Relaxed structures: C2/c Y2MoO6(010) on C2/c BiVO4(010)

1 cell of Y2MoO6(010) on 3 of BiVO4(010), with [001] along [101]; the film is strained by −0.9% and −4.2% in the plane and +2.0% along its normal. The learned potential PET-MAD placed the film on the substrate, for up to three pairs of terminations. DFT then relaxed up to 6 Å on each side of the interface, with the rest of the substrate held and the rest of the film rigid, and the same atoms of each slab alone.

The interface (24 Bi, 16 Mo, 192 O, 24 V and 32 Y atoms), relaxed in r2SCAN+rVV10:
288
Lattice="0.0016 5.1177 0 -15.3312 0 0 0 0 60.48" pbc="T T F"
O -12.925 1.825 7.883
O -7.815 1.825 7.883
O -2.704 1.825 7.883
O -15.208 3.327 7.912
O -10.098 3.327 7.912
O -4.987 3.327 7.912
V -14.056 2.559 8.839
V -8.946 2.559 8.839
V -3.836 2.559 8.839
Bi -11.488 5.098 8.87
Bi -6.378 5.098 8.87
Bi -1.267 5.098 8.87
O -14.88 1.229 9.725
O -9.769 1.229 9.725
O -4.659 1.229 9.725
O -13.221 3.873 9.736
O -8.11 3.873 9.736
O -3 3.873 9.736
O -12.256 1.259 10.681
O -7.146 1.259 10.681
O -2.035 1.259 10.681
O -10.739 3.86 10.682
O -5.629 3.86 10.682
O -0.518 3.86 10.682
Bi -14.051 0.001 11.585
Bi -8.941 0.001 11.585
Bi -3.83 0.001 11.585
V -11.501 2.558 11.581
V -6.391 2.558 11.581
V -1.28 2.558 11.581
O -10.263 1.871 12.521
O -5.153 1.871 12.521
O -0.042 1.871 12.521
O -12.734 3.245 12.526
O -7.624 3.245 12.526
O -2.513 3.245 12.526
O -12.775 0.724 13.613
O -7.665 0.724 13.613
O -2.555 0.724 13.613
O -10.22 4.394 13.613
O -5.109 4.394 13.613
O 0.001 4.394 13.613
V -11.498 0 14.529
V -6.388 0 14.529
V -1.278 0 14.529
Bi -14.053 2.559 14.534
Bi -8.942 2.559 14.534
Bi -3.832 2.559 14.534
O -10.785 1.271 15.451
O -5.675 1.271 15.451
O -0.565 1.271 15.451
O -12.21 3.847 15.451
O -7.099 3.847 15.451
O -1.989 3.847 15.451
O -13.34 1.271 16.518
O -8.23 1.271 16.518
O -3.12 1.271 16.518
O -14.765 3.847 16.518
O -9.655 3.847 16.518
O -4.544 3.847 16.518
V -14.054 0 17.44
V -8.943 0 17.44
V -3.833 0 17.44
Bi -11.498 2.559 17.435
Bi -6.387 2.559 17.435
Bi -1.277 2.559 17.435
O -10.22 0.724 18.356
O -5.11 0.724 18.356
O 0.001 0.724 18.356
O -12.775 4.394 18.356
O -7.665 4.394 18.356
O -2.554 4.394 18.356
O -12.776 1.835 19.395
O -7.665 1.835 19.395
O -2.555 1.835 19.395
O -10.219 3.282 19.395
O -5.109 3.282 19.395
O 0.001 3.282 19.395
Bi -11.498 0 20.316
Bi -6.388 0 20.316
Bi -1.278 0 20.316
V -14.053 2.559 20.311
V -8.942 2.559 20.311
V -3.832 2.559 20.311
O -14.766 1.288 21.233
O -9.655 1.288 21.233
O -4.545 1.288 21.233
O -13.34 3.83 21.233
O -8.229 3.83 21.233
O -3.119 3.83 21.233
O -12.211 1.288 22.301
O -7.1 1.288 22.301
O -1.99 1.288 22.301
O -10.784 3.829 22.301
O -5.674 3.829 22.301
O -0.564 3.829 22.301
Bi -14.054 0 23.217
Bi -8.943 0 23.217
Bi -3.833 0 23.217
V -11.498 2.559 23.222
V -6.387 2.559 23.222
V -1.277 2.559 23.222
O -10.22 1.835 24.139
O -5.11 1.835 24.139
O 0 1.835 24.139
O -12.775 3.282 24.139
O -7.664 3.282 24.139
O -2.554 3.282 24.139
O -2.556 0.709 25.144
O -15.327 4.407 25.147
O -12.755 0.741 25.168
O -7.696 0.741 25.189
O -10.189 4.376 25.191
O -5.13 4.375 25.169
V -1.278 0 26.048
V -11.473 0.029 26.093
Bi -14.008 2.567 26.093
Bi -8.944 2.559 26.066
Bi -3.881 2.553 26.093
V -6.414 5.09 26.093
O -5.683 1.217 27.02
O -10.772 1.285 26.997
O -0.585 1.286 26.965
O -7.117 3.834 26.996
O -1.974 3.835 26.964
O -12.208 3.903 27.02
O -13.468 1.293 28.045
O -4.426 3.825 28.043
O -3.094 1.246 28.057
O -14.798 3.873 28.055
O -8.146 1.14 28.248
O -9.746 3.979 28.25
Bi -1.281 2.558 28.835
V -14.141 0.059 28.98
V -3.753 5.058 28.979
Bi -6.369 2.339 29.125
Bi -11.524 2.779 29.123
V -8.946 0.001 29.25
O -5.058 0.596 29.914
O -0.068 0.755 29.938
O -2.498 4.362 29.939
O -12.838 4.518 29.915
O -10.075 0.975 30.171
O -7.82 4.14 30.171
O -7.312 1.564 30.884
O -2.567 1.748 30.874
O 0.002 3.371 30.874
O -10.586 3.549 30.887
O -12.97 1.848 31.097
O -4.93 3.266 31.098
Y -11.573 0.099 31.832
Y -8.947 2.558 31.815
Y -6.323 5.018 31.832
Y -1.283 5.117 31.866
Mo -3.665 2.439 32.076
Mo -14.232 2.677 32.074
O -14.99 1.281 32.915
O -4.852 1.293 32.857
O -13.047 3.822 32.857
O -2.911 3.838 32.915
O -10.086 1.216 33.109
O -7.814 3.906 33.11
O -2.404 1.292 33.41
O -0.165 3.828 33.41
O -7.352 1.367 33.659
O -10.549 3.755 33.661
O -12.473 1.173 33.803
O -5.426 3.943 33.805
Mo -11.348 2.39 34.518
Mo -6.553 2.728 34.521
Y -8.952 0.001 34.601
Y -3.84 0.214 34.76
Y -14.06 4.903 34.759
Y -1.284 2.559 34.876
O -5.334 1.922 35.547
O -12.568 3.192 35.546
O -10.171 1.746 35.691
O -7.732 3.375 35.692
O -15.209 1.219 35.869
O -2.691 3.897 35.869
O -2.688 1.341 36.306
O -15.211 3.775 36.306
O -7.723 0.797 36.469
O -10.177 4.327 36.473
O -12.56 0.625 36.645
O -5.344 4.486 36.644
Y -1.284 0.001 37.289
Y -14.029 2.363 37.399
Y -3.87 2.752 37.401
Y -8.953 2.56 37.59
Mo -6.58 0.153 37.682
Mo -11.324 4.963 37.687
O -5.399 1.317 38.417
O -12.502 3.792 38.417
O -10.581 1.235 38.553
O -7.325 3.885 38.552
O -0.163 1.297 38.747
O -2.409 3.825 38.746
O -7.826 1.295 39.037
O -10.076 3.823 39.039
O -2.919 1.24 39.231
O -14.989 3.885 39.23
O -13.065 1.317 39.365
O -4.838 3.794 39.366
Mo -14.246 0.154 40.1
Mo -3.659 4.965 40.094
Y -1.288 2.56 40.194
Y -6.364 2.362 40.382
Y -11.537 2.754 40.383
Y -8.95 0 40.493
O -4.894 0.626 41.139
O -13.01 4.485 41.138
O -0.056 0.797 41.315
O -2.515 4.328 41.31
O -10.357 1.337 41.478
O -7.543 3.779 41.479
O -7.545 1.22 41.906
O -10.356 3.896 41.905
O -2.513 1.768 42.075
O -0.057 3.356 42.071
O -13.011 1.927 42.246
O -4.894 3.183 42.247
Y -8.948 2.559 42.89
Y -11.537 0.193 43.002
Y -6.363 4.921 43.001
Y -1.289 0.001 43.192
Mo -3.66 2.404 43.289
Mo -14.245 2.712 43.284
O -4.837 1.233 44.019
O -13.064 3.876 44.019
O -14.992 1.326 44.154
O -2.914 3.794 44.155
O -10.076 1.266 44.347
O -7.828 3.856 44.349
O -2.411 1.264 44.641
O -0.16 3.854 44.638
O -7.324 1.326 44.832
O -10.583 3.799 44.833
O -12.505 1.235 44.968
O -5.399 3.876 44.967
Mo -11.325 2.406 45.696
Mo -6.58 2.713 45.702
Y -8.954 0.001 45.796
Y -3.872 0.195 45.985
Y -14.029 4.92 45.984
Y -1.284 2.559 46.095
O -5.346 1.926 46.739
O -12.559 3.184 46.741
O -10.182 1.769 46.912
O -7.721 3.356 46.917
O -15.21 1.22 47.081
O -2.691 3.896 47.08
O -2.696 1.336 47.518
O -15.206 3.78 47.516
O -7.746 0.821 47.741
O -10.156 4.302 47.745
O -12.573 0.63 47.857
O -5.331 4.482 47.857
Y -1.284 0 48.514
Y -14.05 2.354 48.608
Y -3.849 2.764 48.61
Y -8.953 2.561 48.834
Mo -6.547 0.168 48.886
Mo -11.357 4.952 48.89
O -5.423 1.389 49.579
O -12.476 3.726 49.584
O -10.59 1.239 49.713
O -7.312 3.882 49.716
O -0.142 1.312 49.922
O -2.425 3.809 49.924
O -7.812 1.302 50.372
O -10.089 3.818 50.375
O -2.833 1.212 50.491
O -15.064 3.907 50.483
O -13.014 1.211 50.634
O -4.882 3.9 50.635
Y -1.282 2.559 51.3
Mo -14.225 0.108 51.409
Mo -3.675 5.008 51.409
Y -6.384 2.526 51.53
Y -11.519 2.592 51.533
Y -8.948 5.116 51.716
O -4.764 0.922 52.349
O -13.145 4.19 52.354
O -15.258 0.973 52.542
O -2.64 4.15 52.544
O -10.356 1.306 52.597
O -7.559 3.796 52.602

The strained slab of C2/c Y2MoO6(010) alone (16 Mo, 96 O and 32 Y atoms), relaxed in r2SCAN+rVV10:
144
Lattice="0.0016 5.1177 0 -15.3312 0 0 0 0 35.84" pbc="T T F"
O -7.538 1.257 7.033
O -10.373 3.854 7.033
O -2.63 1.581 7.093
O -15.273 3.537 7.093
O -13.168 1.639 7.285
O -4.739 3.474 7.287
Y -8.953 2.559 7.9
Y -11.534 0.03 8.07
Y -6.372 5.085 8.071
Mo -3.662 2.438 8.231
Mo -14.243 2.676 8.23
Y -1.286 5.117 8.31
O -4.885 1.335 8.997
O -13.018 3.777 8.998
O -15.085 1.348 9.15
O -10.095 1.258 9.241
O -2.82 3.768 9.15
O -7.811 3.86 9.242
O -2.436 1.252 9.698
O -0.138 3.865 9.698
O -7.322 1.327 9.896
O -10.583 3.791 9.896
O -12.476 1.161 10.03
O -5.43 3.953 10.032
Mo -11.357 2.39 10.722
Mo -6.549 2.726 10.726
Y -8.954 0 10.769
Y -3.859 0.207 11.007
Y -14.045 4.907 11.006
Y -1.287 2.558 11.102
O -5.332 1.926 11.758
O -12.574 3.187 11.757
O -10.161 1.736 11.869
O -7.747 3.383 11.871
O -15.208 1.216 12.099
O -2.697 3.899 12.1
O -2.695 1.34 12.546
O -15.21 3.774 12.546
O -7.726 0.796 12.696
O -10.18 4.325 12.7
O -12.563 0.624 12.872
O -5.347 4.485 12.871
Y -1.286 0 13.515
Y -14.032 2.362 13.626
Y -3.873 2.751 13.627
Y -8.956 2.559 13.817
Mo -6.583 0.152 13.909
Mo -11.327 4.962 13.914
O -5.402 1.316 14.644
O -12.504 3.791 14.644
O -10.583 1.234 14.78
O -7.328 3.884 14.779
O -0.166 1.296 14.974
O -2.412 3.824 14.972
O -7.829 1.294 15.263
O -10.079 3.822 15.265
O -2.921 1.239 15.458
O -14.992 3.884 15.457
O -13.068 1.316 15.591
O -4.841 3.793 15.593
Mo -14.249 0.153 16.327
Mo -3.662 4.964 16.321
Y -1.29 2.559 16.421
Y -6.367 2.361 16.609
Y -11.54 2.753 16.61
Y -8.951 5.117 16.72
O -4.896 0.625 17.366
O -13.013 4.484 17.364
O -0.059 0.796 17.542
O -2.518 4.327 17.537
O -10.36 1.336 17.705
O -7.546 3.778 17.706
O -7.547 1.219 18.133
O -10.359 3.894 18.132
O -2.515 1.767 18.302
O -0.06 3.355 18.298
O -13.013 1.926 18.473
O -4.896 3.182 18.474
Y -8.951 2.558 19.117
Y -11.539 0.192 19.229
Y -6.365 4.92 19.228
Y -1.291 0 19.419
Mo -3.662 2.403 19.516
Mo -14.248 2.711 19.511
O -4.839 1.232 20.245
O -13.066 3.875 20.246
O -14.995 1.325 20.38
O -2.917 3.792 20.381
O -10.079 1.265 20.574
O -7.831 3.855 20.575
O -2.414 1.263 20.867
O -0.163 3.853 20.865
O -7.327 1.325 21.058
O -10.586 3.798 21.059
O -12.507 1.234 21.195
O -5.401 3.875 21.193
Mo -11.328 2.405 21.923
Mo -6.583 2.712 21.929
Y -8.957 0 22.023
Y -3.875 0.194 22.212
Y -14.032 4.919 22.21
Y -1.287 2.558 22.322
O -5.348 1.925 22.966
O -12.561 3.183 22.968
O -10.184 1.768 23.139
O -7.723 3.355 23.144
O -15.212 1.219 23.307
O -2.694 3.895 23.307
O -2.699 1.335 23.744
O -15.208 3.779 23.742
O -7.749 0.819 23.968
O -10.159 4.301 23.972
O -12.576 0.629 24.084
O -5.334 4.481 24.084
Y -1.285 5.117 24.741
Y -14.053 2.353 24.835
Y -3.852 2.763 24.837
Mo -6.549 0.167 25.113
Y -8.956 2.559 25.061
Mo -11.36 4.951 25.116
O -5.426 1.388 25.806
O -12.479 3.725 25.811
O -10.593 1.238 25.939
O -7.315 3.881 25.942
O -0.144 1.311 26.148
O -2.428 3.808 26.15
O -7.815 1.301 26.599
O -10.091 3.817 26.602
O -2.836 1.211 26.718
O -15.067 3.906 26.71
O -13.016 1.21 26.861
O -4.885 3.898 26.862
Y -1.284 2.558 27.527
Mo -14.228 0.107 27.636
Mo -3.678 5.007 27.636
Y -6.387 2.525 27.756
Y -11.521 2.591 27.76
Y -8.951 5.115 27.942
O -4.767 0.921 28.576
O -13.148 4.189 28.581
O -15.261 0.972 28.769
O -10.358 1.305 28.823
O -7.562 3.795 28.828
O -2.642 4.149 28.771

The interface (24 Bi, 16 Mo, 192 O, 24 V and 32 Y atoms), relaxed in r2SCAN+rVV10:
288
Lattice="0.0016 5.1177 0 -15.3312 0 0 0 0 60.48" pbc="T T F"
O -13.314 1.145 7.912
O -8.204 1.145 7.912
O -3.094 1.145 7.912
O -14.814 3.979 7.917
O -9.704 3.979 7.917
O -4.593 3.979 7.917
V -14.056 0.001 8.854
V -8.945 0.001 8.854
V -3.835 0.001 8.854
Bi -11.49 2.563 8.888
Bi -6.38 2.563 8.888
Bi -1.269 2.563 8.888
O -12.725 4.291 9.74
O -7.614 4.291 9.74
O -2.504 4.291 9.74
O -10.256 0.831 9.76
O -5.145 0.831 9.76
O -0.035 0.831 9.76
O -12.746 1.801 10.7
O -7.636 1.801 10.7
O -2.525 1.801 10.7
O -10.241 3.321 10.693
O -5.131 3.321 10.693
O -0.02 3.321 10.693
V -14.052 2.558 11.595
V -8.942 2.558 11.595
V -3.831 2.558 11.595
Bi -11.495 5.117 11.597
Bi -6.384 5.117 11.597
Bi -1.274 5.117 11.597
O -14.738 1.327 12.541
O -9.627 1.327 12.541
O -4.517 1.327 12.541
O -13.372 3.794 12.535
O -8.261 3.794 12.535
O -3.151 3.794 12.535
O -12.211 1.288 13.643
O -7.1 1.288 13.643
O -1.99 1.288 13.643
O -10.784 3.829 13.643
O -5.674 3.829 13.643
O -0.564 3.829 13.643
Bi -14.054 0 14.56
Bi -8.943 0 14.56
Bi -3.833 0 14.56
V -11.498 2.559 14.565
V -6.387 2.559 14.565
V -1.277 2.559 14.565
O -10.22 1.835 15.481
O -5.11 1.835 15.481
O 0 1.835 15.481
O -12.775 3.282 15.481
O -7.664 3.282 15.481
O -2.554 3.282 15.481
O -12.775 0.724 16.519
O -7.665 0.724 16.519
O -2.555 0.724 16.519
O -10.22 4.394 16.519
O -5.109 4.394 16.519
O 0.001 4.394 16.519
V -11.498 0 17.435
V -6.388 0 17.435
V -1.278 0 17.435
Bi -14.053 2.559 17.44
Bi -8.942 2.559 17.44
Bi -3.832 2.559 17.44
O -10.785 1.271 18.357
O -5.675 1.271 18.357
O -0.565 1.271 18.357
O -12.21 3.847 18.357
O -7.099 3.847 18.357
O -1.989 3.847 18.357
O -13.34 1.271 19.425
O -8.23 1.271 19.425
O -3.12 1.271 19.425
O -14.765 3.847 19.425
O -9.655 3.847 19.425
O -4.544 3.847 19.425
V -14.054 0 20.347
V -8.943 0 20.347
V -3.833 0 20.347
Bi -11.498 2.559 20.342
Bi -6.387 2.559 20.342
Bi -1.277 2.559 20.342
O -10.22 0.724 21.263
O -5.11 0.724 21.263
O 0.001 0.724 21.263
O -12.775 4.394 21.263
O -7.665 4.394 21.263
O -2.554 4.394 21.263
O -12.776 1.835 22.302
O -7.665 1.835 22.302
O -2.555 1.835 22.302
O -10.219 3.282 22.302
O -5.109 3.282 22.302
O 0.001 3.282 22.302
Bi -11.498 0 23.223
Bi -6.388 0 23.223
Bi -1.278 0 23.223
V -14.053 2.559 23.218
V -8.942 2.559 23.218
V -3.832 2.559 23.218
O -14.766 1.288 24.139
O -9.655 1.288 24.139
O -4.545 1.288 24.139
O -13.34 3.83 24.139
O -8.229 3.83 24.139
O -3.119 3.83 24.139
O -12.194 1.268 25.201
O -7.132 1.276 25.183
O -2.008 1.276 25.165
O -10.763 3.839 25.167
O -5.642 3.841 25.187
O -0.582 3.846 25.203
Bi -8.96 0.03 26.091
V -1.292 2.548 26.09
V -11.482 2.565 26.09
V -6.388 2.557 26.076
Bi -14.052 5.115 26.142
Bi -3.816 5.079 26.092
O -5.145 1.825 26.997
O -0.049 1.839 26.972
O -10.149 1.874 27.012
O -2.63 3.231 27.011
O -12.726 3.269 26.972
O -7.634 3.282 26.999
O -12.687 0.675 28.064
O -7.651 0.706 28.132
O -5.122 4.404 28.13
O -0.098 4.432 28.058
O -2.467 0.713 28.206
O -10.306 4.394 28.202
Bi -3.83 2.531 28.886
Bi -8.945 2.577 28.887
V -11.506 0.103 29.118
V -1.269 5.003 29.123
V -6.387 5.111 29.084
Bi -14.059 2.554 29.235
O -10.653 1.445 29.858
O -2.134 3.661 29.858
O -5.66 1.225 30.039
O -7.116 3.874 30.033
O -0.447 1.047 30.151
O -12.325 4.077 30.164
O -13.05 1.547 30.812
O -15.076 3.587 30.793
O -8.109 1.237 30.884
O -4.67 3.866 30.884
O -3.037 1.069 31.079
O -9.733 4.031 31.076
Y -1.322 2.499 31.793
Y -11.451 2.606 31.794
Y -14.049 5.111 31.848
Y -6.388 2.55 31.897
Mo -8.803 0.101 32.054
Mo -3.972 5 32.053
O -10.142 1.003 32.859
O -4.92 1.153 32.947
O -7.855 3.946 32.946
O -2.636 4.095 32.859
O -15.241 1.339 33.076
O -12.867 3.76 33.08
O -7.6 1.299 33.392
O -5.176 3.798 33.392
O -12.518 1.146 33.604
O -0.259 3.952 33.599
O -2.252 1.468 33.784
O -10.524 3.629 33.784
Mo -1.142 0.185 34.444
Mo -11.639 4.909 34.446
Y -14.056 2.548 34.562
Y -8.953 2.33 34.773
Y -3.829 2.76 34.773
Y -6.39 5.104 34.797
O -10.443 0.597 35.504
O -2.336 4.494 35.501
O -15.293 0.796 35.637
O -12.817 4.298 35.639
O -4.99 1.328 35.844
O -7.792 3.762 35.843
O -7.789 1.193 36.281
O -4.995 3.897 36.281
O -12.829 1.754 36.445
O -15.284 3.343 36.44
O -2.331 1.914 36.615
O -10.448 3.17 36.616
Y -6.393 2.546 37.26
Y -3.807 0.18 37.372
Y -8.977 4.908 37.37
Y -14.053 5.105 37.561
Mo -11.682 2.391 37.658
Mo -1.096 2.699 37.653
O -10.506 1.219 38.388
O -2.277 3.863 38.389
O -0.351 1.313 38.523
O -12.427 3.78 38.524
O -5.267 1.253 38.717
O -7.513 3.843 38.718
O -12.931 1.25 39.01
O -15.181 3.841 39.008
O -8.018 1.312 39.201
O -4.758 3.786 39.202
O -2.838 1.222 39.338
O -9.942 3.863 39.336
Mo -4.016 2.393 40.065
Mo -8.762 2.7 40.071
Y -6.388 5.106 40.165
Y -11.471 0.182 40.354
Y -1.311 4.907 40.353
Y -14.058 2.546 40.464
O -9.996 1.913 41.109
O -2.783 3.171 41.111
O -5.16 1.755 41.281
O -7.62 3.342 41.286
O -12.65 3.882 41.45
O -0.133 1.207 41.45
O -12.651 1.323 41.877
O -0.131 3.766 41.877
O -7.619 0.784 42.042
O -5.163 4.313 42.046
O -2.783 0.611 42.218
O -9.996 4.473 42.217
Y -14.058 5.105 42.862
Y -1.313 2.349 42.972
Y -11.471 2.739 42.974
Y -6.388 2.546 43.163
Mo -8.763 0.14 43.255
Mo -4.016 4.949 43.26
O -9.944 1.304 43.99
O -2.839 3.778 43.99
O -4.762 1.221 44.126
O -8.015 3.871 44.125
O -15.179 1.284 44.32
O -12.931 3.812 44.319
O -7.516 1.282 44.61
O -5.265 3.809 44.612
O -12.424 1.227 44.804
O -0.352 3.871 44.803
O -2.277 1.304 44.938
O -10.503 3.78 44.939
Mo -1.097 0.141 45.673
Mo -11.681 4.951 45.667
Y -14.054 2.547 45.767
Y -8.978 2.348 45.955
Y -3.804 2.74 45.956
Y -6.391 5.105 46.066
O -10.449 0.612 46.712
O -2.33 4.472 46.711
O -15.287 0.784 46.888
O -12.825 4.314 46.883
O -4.985 1.323 47.051
O -7.798 3.766 47.052
O -7.802 1.208 47.487
O -4.98 3.882 47.489
O -12.851 1.73 47.716
O -15.261 3.366 47.712
O -2.345 1.91 47.829
O -10.435 3.176 47.829
Y -6.393 2.546 48.485
Y -3.828 0.192 48.581
Y -8.956 4.9 48.579
Y -14.053 5.106 48.806
Mo -11.649 2.38 48.861
Mo -1.13 2.713 48.857
O -10.531 1.154 49.555
O -2.253 3.935 49.55
O -0.364 1.31 49.687
O -12.417 3.785 49.684
O -5.251 1.236 49.895
O -7.534 3.857 49.893
O -12.919 1.246 50.346
O -15.195 3.848 50.343
O -7.943 1.335 50.454
O -4.843 3.757 50.462
O -2.794 1.327 50.606
O -9.994 3.757 50.606
Y -6.393 5.105 51.271
Mo -4 2.436 51.38
Mo -8.783 2.654 51.38
Y -11.489 0.019 51.504
Y -1.291 5.071 51.501
Y -14.058 2.544 51.687
O -9.862 1.618 52.326
O -2.912 3.467 52.321
O -5.036 1.578 52.515
O -7.749 3.518 52.513
O -0.117 1.224 52.573
O -12.652 3.852 52.568
